Relaxed crystal structures

LiLuS2 (I41/amd), relaxed in r2SCAN+rVV10:
{"group": "I4_1/amd", "origin": 1, "cell": {"a": 5.304, "c": 10.886}, "sites": [["Lu", "4a", 0, 0, 0], ["Li", "4b", 0, 0, 0.5], ["S", "8e", 0, 0, 0.2439]]}

LiAcS2 (R-3m), relaxed in r2SCAN+rVV10:
{"group": "R-3m", "cell": {"a": 4.29, "c": 18.568}, "sites": [["Li", "3a", 0, 0, 0], ["Ac", "3b", 0, 0, 0.5], ["S", "6c", 0, 0, 0.2551]]}
